Relaxed surfaces of Mg2Pd2H (Cmce)

Miller indices refer to the conventional cell with roughly a = 6.2 Å, b = 9.1 Å, c = 4.5 Å. A slab's termination, or an adsorbate's site, needn't be the most stable one. Unless it was free, the lattice is the bulk crystal's, which may come from another functional.

A (010) slab (6 H, 12 Mg and 12 Pd atoms), relaxed in r2SCAN:
30
Lattice="4.5782 0 0 0 6.2945 0 0 0 28.2151" pbc="T T F"
H 2.432 3.147 7.252
Mg 1.307 1.617 8.252
Mg 1.307 4.677 8.252
Pd 3.576 3.147 8.509
Pd 3.595 0 8.564
Pd 1.099 0 10.447
Pd 1.101 3.147 10.553
Mg 3.387 1.577 10.7
Mg 3.387 4.717 10.7
H 2.202 0 11.775
H 4.5 3.147 11.849
Mg 1.047 1.564 12.901
Mg 1.047 4.73 12.901
Pd 3.372 0 13.082
Pd 3.268 3.147 13.064
Pd 1.083 0 15.133
Pd 0.979 3.147 15.151
Mg 3.336 1.564 15.315
Mg 3.336 4.73 15.315
H 4.491 0 16.441
H 2.211 3.147 16.366
Mg 1.098 1.577 17.515
Mg 1.098 4.717 17.515
Pd 3.39 3.147 17.662
Pd 3.388 0 17.768
Pd 1.306 0 19.651
Pd 1.287 3.147 19.706
Mg 3.596 1.617 19.964
Mg 3.596 4.677 19.964
H 0.142 3.147 20.963

A (010) slab (6 H, 12 Mg and 12 Pd atoms), relaxed in r2SCAN with the first 10 atoms held:
30
Lattice="4.5782 0 0 0 6.2945 0 0 0 27.1062" pbc="T T F"
H 2.289 0 11.792
H 0 3.147 11.792
Mg 1.145 1.574 12.901
Mg 1.145 4.721 12.901
Pd 3.478 0 13.071
Pd 3.39 3.147 13.071
Pd 1.188 0 15.144
Pd 1.101 3.147 15.144
Mg 3.434 1.574 15.314
Mg 3.434 4.721 15.314
H 0.102 0 7.243
H 2.188 3.147 7.243
Mg 1.145 1.574 8.169
Mg 1.145 4.721 8.169
Pd 3.486 0 8.476
Pd 3.381 3.147 8.476
Pd 1.19 0 10.452
Pd 1.1 3.147 10.452
Mg 3.434 1.574 10.665
Mg 3.434 4.721 10.665
H 4.563 0 16.424
H 2.304 3.147 16.424
Mg 1.145 1.574 17.505
Mg 1.145 4.721 17.505
Pd 3.374 0 17.698
Pd 3.493 3.147 17.698
Pd 1.165 0 19.645
Pd 1.124 3.147 19.645
Mg 3.434 1.574 19.95
Mg 3.434 4.721 19.95

A (221) slab (20 H, 40 Mg and 40 Pd atoms), relaxed in r2SCAN:
100
Lattice="10.733 0 0 -2.1518 10.9909 0 0 0 25.6346" pbc="T T F"
H 9.74 1.77 7.257
H 5.625 4.558 7.474
H 4.6 10.053 7.487
Mg 10.699 0.107 8.233
Mg 7.892 1.464 8.224
Mg 4.982 2.671 8.228
Mg 1.854 4.27 8.209
Mg 6.745 6.967 8.231
Mg 3.867 8.18 8.249
Mg 0.741 9.742 8.208
Mg 9.613 5.595 8.265
Pd -0.513 2.874 8.444
Pd 7.156 4.253 8.433
Pd 6.12 9.681 8.435
Pd 5.596 0.001 8.477
Pd 2.453 1.388 8.504
Pd 4.467 5.501 8.48
Pd 1.309 6.893 8.467
Pd 9.06 8.355 8.471
H 3.14 2.922 8.886
H 2.01 8.393 8.923
Pd 6.365 1.973 10.484
Mg 8.691 3.537 10.545
Pd 0.461 4.8 10.478
Pd 5.255 7.46 10.518
Mg -0.152 7.621 10.538
Pd -0.581 10.349 10.502
H -0.014 0.085 10.583
Mg 3.952 0.717 10.564
Pd 9.137 0.799 10.619
Mg 0.945 2.111 10.555
Pd 3.364 3.487 10.58
Mg 5.786 4.785 10.643
H 9.637 5.575 10.63
Mg 2.841 6.216 10.553
Pd 8.064 6.311 10.562
Pd 2.285 8.987 10.579
Mg 7.625 9.04 10.559
Mg 4.726 10.269 10.637
H 6.783 3.104 11.721
H 5.715 8.583 11.746
Pd 10.18 2.773 12.694
Pd -1.621 8.275 12.694
Mg 0.041 0.077 12.774
H 3.906 0.765 12.817
Pd 2.364 1.554 12.8
Mg 4.853 2.793 12.836
Mg 1.884 4.236 12.796
Mg -1.058 5.58 12.779
H 2.83 6.26 12.817
Pd 1.281 7.025 12.771
Mg 3.776 8.284 12.839
Mg 0.806 9.727 12.799
Pd 3.296 10.966 12.834
Mg 7.77 1.452 12.861
Pd 7.28 4.245 12.941
Pd 4.378 5.495 12.864
Mg 6.718 6.94 12.855
Pd 6.212 9.747 12.941
H -0.056 3.938 13.889
H -1.123 9.416 13.913
Pd 9.407 0.731 15.015
Mg 0.933 2.251 14.997
H 6.755 6.946 15.005
Mg -0.126 7.736 14.991
Mg 3.86 0.813 15.07
H 7.825 1.444 15.051
Pd 6.241 2.171 15.133
Pd 3.375 3.533 15.056
Mg 8.767 3.481 15.076
Mg 5.811 4.899 15.097
Pd 0.405 5.06 15.117
Pd 8.329 6.209 15.073
Mg 2.818 6.305 15.082
Pd 2.295 9.033 15.055
Mg 7.701 8.983 15.09
Mg 4.715 10.409 15.079
Pd 5.199 7.72 15.157
Pd -0.706 10.547 15.15
H 3.649 4.127 16.712
H 2.52 9.598 16.748
Pd 5.358 0.141 17.13
Pd 2.216 1.528 17.157
Pd -0.46 2.839 17.199
Pd 7.332 4.165 17.164
Pd 4.351 5.628 17.168
Pd 1.192 7.019 17.155
Pd -1.497 8.268 17.202
Pd 6.172 9.646 17.19
Mg 10.652 0.065 17.41
Mg 7.846 1.423 17.402
Mg 4.919 2.778 17.426
Mg 1.792 4.34 17.386
Mg -1.085 5.553 17.403
Mg 6.78 6.925 17.369
Mg 3.805 8.25 17.425
Mg 0.678 9.849 17.407
H 1.06 2.467 18.148
H 0.034 7.962 18.161
H 6.652 10.75 18.378

A (110) slab (6 H, 12 Mg and 12 Pd atoms), relaxed in r2SCAN:
30
Lattice="4.5782 0 0 0 5.5998 0 0 0 28.7741" pbc="T T F"
H 2.544 1.974 7.043
Mg 1.089 3.543 7.316
Pd 1.262 0.809 7.509
Pd 3.373 2.653 8.499
Mg 3.47 5.483 8.489
Pd 1.173 4.518 9.752
Mg 1.096 1.792 9.888
H 4.549 5.514 10.531
Mg 3.407 3.732 11.109
Pd 3.354 0.991 11.205
Pd 1.078 2.765 12.379
Mg 1.108 5.599 12.42
H 2.276 3.817 13.078
Mg 3.407 2.023 13.748
Pd 3.44 4.879 13.817
Pd 1.151 1.014 14.957
Mg 1.118 3.87 15.026
H 4.566 2.076 15.696
Mg 3.397 0.294 16.354
Pd 3.367 3.128 16.395
Pd 1.065 4.902 17.569
Mg 1.118 2.161 17.665
H 2.26 0.379 18.243
Mg 3.385 4.101 18.887
Pd 3.462 1.375 19.022
Mg 1.181 0.41 20.285
Pd 1.084 3.24 20.275
Pd 3.551 5.084 21.265
Mg 3.378 2.35 21.458
H 0.255 3.919 21.731

A (001) slab (12 H, 24 Mg and 24 Pd atoms), relaxed in r2SCAN:
60
Lattice="5.5998 0 0 -1.4756 10.4126 0 0 0 28.0546" pbc="T T F"
H 3.538 2.428 7.199
Mg -0.255 1.933 8.178
Mg 3.673 4.35 8.171
Mg 1.946 6.999 8.239
Mg 0.202 9.508 8.218
Pd 2.588 1.794 8.446
Pd 0.771 4.425 8.515
Pd -0.852 6.958 8.505
Pd 2.897 9.526 8.538
H 0.107 0.121 8.814
H 2.131 5.153 9.248
Pd 0.839 0.611 10.422
Pd 4.756 3.25 10.549
Pd 1.23 8.429 10.508
Mg 3.627 0.609 10.641
Mg 1.895 3.177 10.648
Pd 2.99 5.798 10.606
Mg 0.151 5.807 10.683
Mg 3.981 8.385 10.651
H 3.743 2.546 11.772
H 0.228 7.776 11.762
Mg -0.005 1.871 12.826
Mg 2.05 7.097 12.837
Mg 0.259 9.728 12.806
Pd 0.97 4.441 12.89
Mg 3.821 4.489 12.865
Pd 3.025 9.681 12.86
Pd 2.725 1.849 13.01
Pd -0.831 7.054 12.953
H 0 0 14.027
H 2.062 5.206 14.027
Pd 1.399 8.564 15.044
Pd 4.955 3.358 15.101
Pd 1.099 0.731 15.195
Mg 3.865 0.685 15.248
Mg 2.074 3.316 15.218
Mg 0.303 5.924 15.189
Pd 3.154 5.972 15.165
Mg 4.13 8.541 15.229
H 3.896 2.636 16.293
H 0.381 7.867 16.283
Mg 0.143 2.028 17.404
Pd 1.135 4.615 17.449
Mg 3.973 4.605 17.371
Mg 2.229 7.236 17.407
Mg 0.498 9.804 17.414
Pd 2.894 1.983 17.547
Pd -0.632 7.163 17.506
Pd 3.285 9.801 17.632
H 1.993 5.259 18.807
H 4.017 10.292 19.24
Pd 1.227 0.887 19.517
Pd 4.976 3.455 19.549
Pd 3.353 5.988 19.54
Pd 1.536 8.618 19.608
Mg 3.922 0.905 19.836
Mg 2.178 3.414 19.815
Mg 0.451 6.062 19.884
Mg 4.379 8.48 19.877
H 0.587 7.984 20.856
